Relaxed structures: I-43m Li3NbO4(110) on F-43m InP(110)

1 cell of Li3NbO4(110) on 2 of InP(110), with [1-11] along [1-1-2]; the film is strained by −0.4% and −0.4% in the plane and +0.4% along its normal. The learned potential PET-MAD placed the film on the substrate, for up to three pairs of terminations. DFT then relaxed up to 6 Å on each side of the interface, with the rest of the substrate held and the rest of the film rigid, and the same atoms of each slab alone.

The interface (22 In, 36 Li, 12 Nb, 48 O and 22 P atoms), relaxed in r2SCAN+rVV10:
140
Lattice="4.162 5.886 0 -4.162 5.886 0 0 0 53.76" pbc="T T F"
P -2.083 4.235 6.503
P 2.079 4.235 6.503
In -0.003 5.468 7.164
In -0.003 11.354 7.164
In -2.079 8.816 8.723
In 2.084 8.816 8.723
P 0.002 1.466 8.823
P 0.002 7.352 8.823
P -2.08 4.383 10.857
P 2.082 4.383 10.857
In 0.002 5.865 10.917
In 0.002 11.752 10.917
P 0 1.472 12.963
In -2.081 2.943 12.963
In 2.081 2.943 12.963
P 0 7.358 12.963
In 0 0 15.044
P -2.081 4.415 15.044
P 2.081 4.415 15.044
In 0 5.886 15.044
P 0 1.472 17.125
In -2.081 2.943 17.125
In 2.081 2.943 17.125
P 0 7.358 17.125
In 0 0 19.206
P -2.081 4.415 19.206
P 2.081 4.415 19.206
In 0 5.886 19.206
P 0 1.472 21.287
In -2.081 2.943 21.287
In 2.081 2.943 21.287
P 0 7.358 21.287
In 4.148 5.866 23.336
P -2.078 4.412 23.38
P 2.067 4.397 23.366
In 0.002 5.897 23.383
P -0.034 1.462 25.434
In -2.098 8.789 25.441
In -2.089 2.98 25.508
P 0.009 7.372 25.476
In -0.018 11.32 27.074
In -0.007 5.677 27.372
P 2.024 4.238 27.577
P -2.078 4.258 27.723
O -0.006 6.182 29.548
Li 2.307 3.405 29.848
Li -1.88 5.858 29.842
O 0.021 9.136 29.827
Nb 0.036 7.62 30.765
O -1.927 7.57 30.974
Li 0.092 4.75 31.128
O -2.014 4.65 31.243
O 2.082 4.651 31.224
Li 0.113 10.437 31.222
Li 0.295 1.7 31.329
O 2.07 7.587 31.253
O -0.014 0.233 32.517
O -0.001 3.146 32.536
O 0.154 6.24 32.533
Li 2.046 3.117 32.576
Nb -1.879 3.359 32.567
Nb 2.261 5.919 32.561
Li -2.09 6.171 32.563
O 0.166 8.94 32.571
O 2.064 7.574 33.937
Li 0.228 1.683 34.017
O -2.005 4.54 34.026
O 2.147 4.729 34.015
O -1.915 7.577 34.008
Li 0.109 4.54 34.208
Nb -0.046 7.579 34.23
Li 0.107 10.606 34.196
Li 2.121 3.299 35.442
Li -2.039 5.971 35.441
O 0.088 6.157 35.45
O 0.089 8.994 35.452
O 0.087 0.27 35.607
O 0.09 3.111 35.605
Li -2.04 3.299 35.612
Li 2.123 5.97 35.616
Nb -0.056 1.691 36.822
Li 0.106 4.725 36.871
Li 0.112 10.43 36.875
O 2.243 7.576 37.032
O 2.137 4.565 37.069
O -2.017 4.707 37.068
O -2.096 7.583 37.145
Li 0.228 7.582 37.058
O 0.17 0.344 38.497
O 0.157 3.028 38.496
Li -2.161 3.106 38.495
Nb 2.286 3.358 38.496
Nb -1.872 5.913 38.497
O -0.012 6.129 38.496
Li 2 6.157 38.494
O -0.014 9.033 38.496
O -2.096 7.583 39.846
O 2.139 4.564 39.923
O -2.014 4.707 39.925
Li 0.229 7.582 39.931
O 2.242 7.576 39.959
Li 0.107 4.724 40.118
Li 0.114 10.431 40.114
Nb -0.058 1.69 40.168
O 0.088 0.271 41.385
O 0.089 3.108 41.387
Li -2.041 3.299 41.377
Li 2.123 5.971 41.376
Li 2.122 3.299 41.547
O 0.087 6.156 41.542
O 0.09 8.997 41.54
Li -2.039 5.97 41.551
Li 0.115 4.549 42.777
Nb -0.051 7.577 42.762
Li 0.112 10.606 42.775
Li 0.226 1.69 42.959
O -2.011 4.547 42.969
O 2.154 4.718 42.968
O -1.919 7.576 42.981
O 2.071 7.576 43.054
Li 2.063 3.097 44.414
Nb -1.884 3.354 44.412
Nb 2.279 5.91 44.414
Li -2.099 6.168 44.412
O 0.169 6.229 44.429
O 0.168 8.921 44.428
O -0.001 0.225 44.451
O -0.001 3.154 44.452
Li 0.328 1.688 45.603
O 2.082 7.574 45.74
O -2.05 4.618 45.764
O 2.114 4.644 45.763
Li 0.099 4.775 45.795
Li 0.101 10.372 45.795
O -1.947 7.574 46.044
Nb 0.068 7.573 46.258
Li 2.329 3.379 47.068
Li -1.835 5.88 47.069
O -0.008 6.066 47.279
O -0.005 9.079 47.278

The strained slab of I-43m Li3NbO4(110) alone (36 Li, 12 Nb and 48 O atoms), relaxed in r2SCAN+rVV10:
96
Lattice="4.162 5.886 0 -4.162 5.886 0 0 0 30.72" pbc="T T F"
O -0.016 6.068 6.579
O -0.016 9.076 6.579
Li 2.313 3.38 6.76
Li -1.849 5.879 6.76
Nb 0.049 7.572 7.601
O -1.953 7.573 7.816
O -2.064 4.617 8.086
O 2.099 4.642 8.086
Li 0.084 4.758 8.052
O 2.065 7.573 8.115
Li 0.084 10.387 8.052
Li 0.302 1.687 8.232
O -0.019 0.226 9.399
O -0.019 3.149 9.399
Li 2.053 3.102 9.435
Nb -1.903 3.349 9.434
Nb 2.259 5.911 9.434
Li -2.111 6.157 9.436
O 0.152 6.223 9.427
O 0.151 8.923 9.426
O 2.058 7.574 10.8
Li 0.213 1.688 10.889
O -2.022 4.54 10.883
O 2.142 4.72 10.883
O -1.929 7.573 10.871
Li 0.098 4.544 11.065
Nb -0.062 7.573 11.093
Li 0.096 10.603 11.068
Li 2.108 3.296 12.307
Li -2.052 5.968 12.306
O 0.076 6.154 12.315
O 0.076 8.991 12.317
O 0.075 0.267 12.472
O 0.077 3.107 12.47
Li -2.052 3.296 12.477
Li 2.111 5.967 12.481
Nb -0.069 1.688 13.687
Li 0.094 4.722 13.735
Li 0.1 10.427 13.739
O 2.125 4.562 13.934
O -2.029 4.704 13.933
Li 0.215 7.579 13.922
O 2.231 7.573 13.896
O -2.108 7.58 14.009
O 0.158 0.341 15.362
O 0.145 3.025 15.36
Li -2.173 3.103 15.36
Nb 2.274 3.355 15.36
Nb -1.884 5.91 15.361
O -0.024 6.126 15.36
Li 1.988 6.154 15.358
O -0.027 9.03 15.36
O -2.108 7.58 16.71
O 2.126 4.561 16.788
O -2.027 4.704 16.79
Li 0.216 7.579 16.796
O 2.229 7.573 16.824
Nb -0.07 1.687 17.033
Li 0.095 4.721 16.983
Li 0.101 10.428 16.978
O 0.076 0.268 18.249
Li -2.054 3.296 18.241
Li 2.111 5.968 18.24
O 0.076 3.105 18.251
Li 2.11 3.296 18.411
Li -2.051 5.967 18.415
O 0.075 6.153 18.406
O 0.077 8.994 18.404
Li 0.102 4.546 19.641
Nb -0.063 7.574 19.627
Li 0.1 10.603 19.64
Li 0.214 1.687 19.823
O -2.023 4.544 19.833
O 2.142 4.715 19.832
O -1.931 7.573 19.846
O 2.059 7.573 19.918
O -0.013 0.222 21.316
Li 2.051 3.094 21.279
O -0.013 3.151 21.316
Nb -1.896 3.351 21.276
Nb 2.267 5.907 21.278
Li -2.111 6.165 21.276
O 0.156 6.226 21.294
O 0.156 8.918 21.293
Li 0.316 1.685 22.468
O -2.062 4.615 22.628
O 2.102 4.641 22.628
O 2.069 7.571 22.604
Li 0.087 4.772 22.659
Li 0.089 10.369 22.659
O -1.959 7.571 22.909
Nb 0.056 7.57 23.122
Li 2.316 3.376 23.932
Li -1.847 5.877 23.933
O -0.02 6.063 24.143
O -0.017 9.076 24.143

The interface (22 In, 36 Li, 12 Nb, 48 O and 22 P atoms), relaxed in r2SCAN+rVV10:
140
Lattice="4.162 5.886 0 -4.162 5.886 0 0 0 53.76" pbc="T T F"
P -2.083 4.235 6.528
P 2.079 4.235 6.528
In -0.003 5.468 7.189
In -0.003 11.354 7.189
In -2.079 8.816 8.748
In 2.084 8.816 8.748
P 0.002 1.466 8.848
P 0.002 7.352 8.848
P -2.08 4.383 10.882
P 2.082 4.383 10.882
In 0.002 5.865 10.942
In 0.002 11.752 10.942
P 0 1.472 12.988
In -2.081 2.943 12.988
In 2.081 2.943 12.988
P 0 7.358 12.988
In 0 0 15.069
P -2.081 4.415 15.069
P 2.081 4.415 15.069
In 0 5.886 15.069
P 0 1.472 17.15
In -2.081 2.943 17.15
In 2.081 2.943 17.15
P 0 7.358 17.15
In 0 0 19.231
P -2.081 4.415 19.231
P 2.081 4.415 19.231
In 0 5.886 19.231
P 0 1.472 21.312
In -2.081 2.943 21.312
In 2.081 2.943 21.312
P 0 7.358 21.312
P -2.067 4.387 23.414
P 2.074 4.427 23.38
In -4.146 5.869 23.365
In -0.01 5.902 23.408
P 0.026 1.459 25.47
In 2.084 2.958 25.463
P -0.001 7.391 25.491
In -2.054 2.95 25.55
In 0.102 11.302 27.099
In -0.116 5.708 27.384
P 2.033 4.377 27.573
P -2.042 4.156 27.793
O 0.131 6.301 29.502
Li 1.981 6.144 29.685
Li 2.216 3.395 29.8
O -0.063 9.181 29.801
Nb -0.127 7.683 30.772
Li -0.073 4.853 30.955
O -1.999 7.694 31.02
O 2.006 4.767 31.066
O 2.082 7.547 31.144
Li 0.243 10.518 31.086
O -2 4.631 31.212
Li 0.27 1.692 31.296
O -0.039 0.2 32.466
O -0.012 3.113 32.52
Nb -1.883 3.341 32.492
Nb 2.236 5.916 32.537
Li -2.115 6.151 32.479
O 0.11 6.25 32.479
O 0.169 8.927 32.53
Li 1.962 3.12 32.552
O 2.111 4.665 33.928
O 2.042 7.503 33.878
Li 0.209 1.651 33.971
O -2.019 4.493 33.981
O -1.944 7.546 33.972
Li 0.114 10.553 34.121
Li 0.061 4.487 34.158
Nb -0.081 7.534 34.181
Li 2.1 3.253 35.39
Li -2.064 5.924 35.391
O 0.066 6.116 35.401
O 0.065 8.953 35.399
O 0.067 0.227 35.554
O 0.064 3.067 35.556
Li -2.062 3.254 35.565
Li 2.099 5.924 35.561
Nb -0.079 1.647 36.771
Li 0.089 4.679 36.823
Li 0.083 10.385 36.819
O 2.123 4.517 37.017
O -2.047 4.659 37.018
Li 0.205 7.528 37.006
O 2.221 7.534 36.98
O -2.118 7.527 37.094
O 0.134 0.31 38.445
O 0.148 2.994 38.446
Nb 2.268 3.311 38.445
Nb -1.899 5.866 38.444
O -0.037 6.077 38.444
Li 1.979 6.117 38.444
O -0.034 8.98 38.444
Li 1.977 8.953 38.443
O -2.119 7.527 39.794
O 2.125 4.517 39.874
O -2.046 4.66 39.872
Li 0.206 7.528 39.88
O 2.219 7.534 39.908
Nb -0.081 1.647 40.117
Li 0.091 4.678 40.062
Li 0.084 10.386 40.067
O 0.066 0.229 41.335
O 0.065 3.067 41.333
Li -2.062 3.253 41.324
Li 2.098 5.924 41.325
Li 2.1 3.254 41.499
Li -2.063 5.924 41.495
O 0.067 6.113 41.488
O 0.064 8.953 41.49
Li 0.057 4.492 42.727
Nb -0.082 7.532 42.71
Li 0.128 10.552 42.745
Li 0.206 1.66 42.899
O -2.026 4.5 42.904
O -1.947 7.544 42.91
O 2.116 4.654 42.954
O 2.05 7.505 43.006
Li 1.976 3.099 44.309
Nb 2.251 5.913 44.327
O -0.028 0.198 44.39
O -0.011 3.142 44.365
Nb -1.891 3.347 44.39
Li -2.132 6.162 44.416
O 0.129 6.241 44.386
O 0.17 8.917 44.372
Li 0.285 1.685 45.517
O -2.019 4.619 45.687
O 2.104 7.559 45.739
O 2.075 4.786 45.839
Li 0.204 10.448 45.817
Li -0.082 4.889 45.851
O -2.02 7.697 45.861
Nb -0.129 7.651 46.152
Li 2.198 3.369 46.984
Li 1.97 6.222 47.099
O -0.128 9.142 47.2
O 0.169 6.223 47.251

The strained slab of I-43m Li3NbO4(110) alone (36 Li, 12 Nb and 48 O atoms), relaxed in r2SCAN+rVV10:
96
Lattice="4.162 5.886 0 -4.162 5.886 0 0 0 30.72" pbc="T T F"
O 0.166 6.223 6.553
O -0.115 9.135 6.61
Li 1.974 6.219 6.681
Li 2.211 3.364 6.807
Nb -0.128 7.646 7.656
Li -0.072 4.869 7.94
O -2.015 7.698 7.945
O 2.076 4.788 7.961
Li 0.2 10.471 7.97
O -2.025 4.625 8.114
O 2.101 7.562 8.061
Li 0.274 1.689 8.262
O -0.031 0.207 9.413
O -0.013 3.141 9.432
Nb -1.895 3.351 9.407
Li -2.129 6.153 9.392
O 0.128 6.242 9.417
O 0.17 8.924 9.437
Li 1.978 3.11 9.484
Nb 2.248 5.924 9.47
O 2.118 4.663 10.845
O 2.055 7.51 10.795
Li 0.206 1.666 10.9
O -2.02 4.503 10.895
O -1.942 7.552 10.892
Li 0.122 10.562 11.044
Li 0.059 4.499 11.068
Nb -0.08 7.541 11.095
Li 2.104 3.261 12.307
Li -2.061 5.932 12.308
O 0.069 6.123 12.318
O 0.069 8.96 12.316
O 0.07 0.234 12.471
O 0.068 3.075 12.473
Li -2.058 3.261 12.482
Li 2.103 5.932 12.478
Nb -0.076 1.654 13.688
Li 0.093 4.687 13.74
Li 0.087 10.392 13.736
O 2.126 4.524 13.934
O -2.044 4.667 13.935
Li 0.209 7.535 13.923
O 2.224 7.541 13.897
O -2.115 7.534 14.011
O 0.138 0.317 15.362
O 0.151 3.002 15.363
Nb 2.271 3.318 15.362
Nb -1.895 5.873 15.362
O -0.034 6.084 15.362
Li 1.982 6.125 15.361
O -0.031 8.988 15.362
Li 1.981 8.96 15.36
O -2.116 7.534 16.711
O 2.128 4.524 16.791
O -2.043 4.667 16.789
Li 0.209 7.535 16.797
O 2.222 7.541 16.825
Nb -0.077 1.655 17.034
Li 0.094 4.686 16.979
Li 0.088 10.393 16.984
Li -2.058 3.261 18.241
Li 2.102 5.932 18.242
O 0.069 0.237 18.253
O 0.069 3.074 18.25
Li 2.104 3.261 18.416
Li -2.059 5.932 18.413
O 0.07 6.121 18.406
O 0.068 8.961 18.407
Li 0.06 4.5 19.644
Nb -0.079 7.539 19.627
Li 0.131 10.559 19.662
Li 0.21 1.667 19.816
O -2.023 4.508 19.821
O -1.944 7.551 19.827
O 2.12 4.662 19.871
O 2.053 7.512 19.923
Li 1.98 3.107 21.226
Nb 2.255 5.92 21.244
O -0.025 0.205 21.307
O -0.007 3.149 21.283
Nb -1.887 3.354 21.307
Li -2.129 6.169 21.334
O 0.133 6.248 21.303
O 0.173 8.925 21.289
Li 0.288 1.693 22.434
O -2.015 4.627 22.604
O 2.107 7.567 22.656
Li 0.207 10.456 22.734
O 2.079 4.794 22.756
Li -0.079 4.896 22.769
O -2.017 7.704 22.778
Nb -0.126 7.659 23.07
Li 2.202 3.376 23.901
Li 1.974 6.229 24.016
O -0.125 9.149 24.117
O 0.173 6.23 24.168
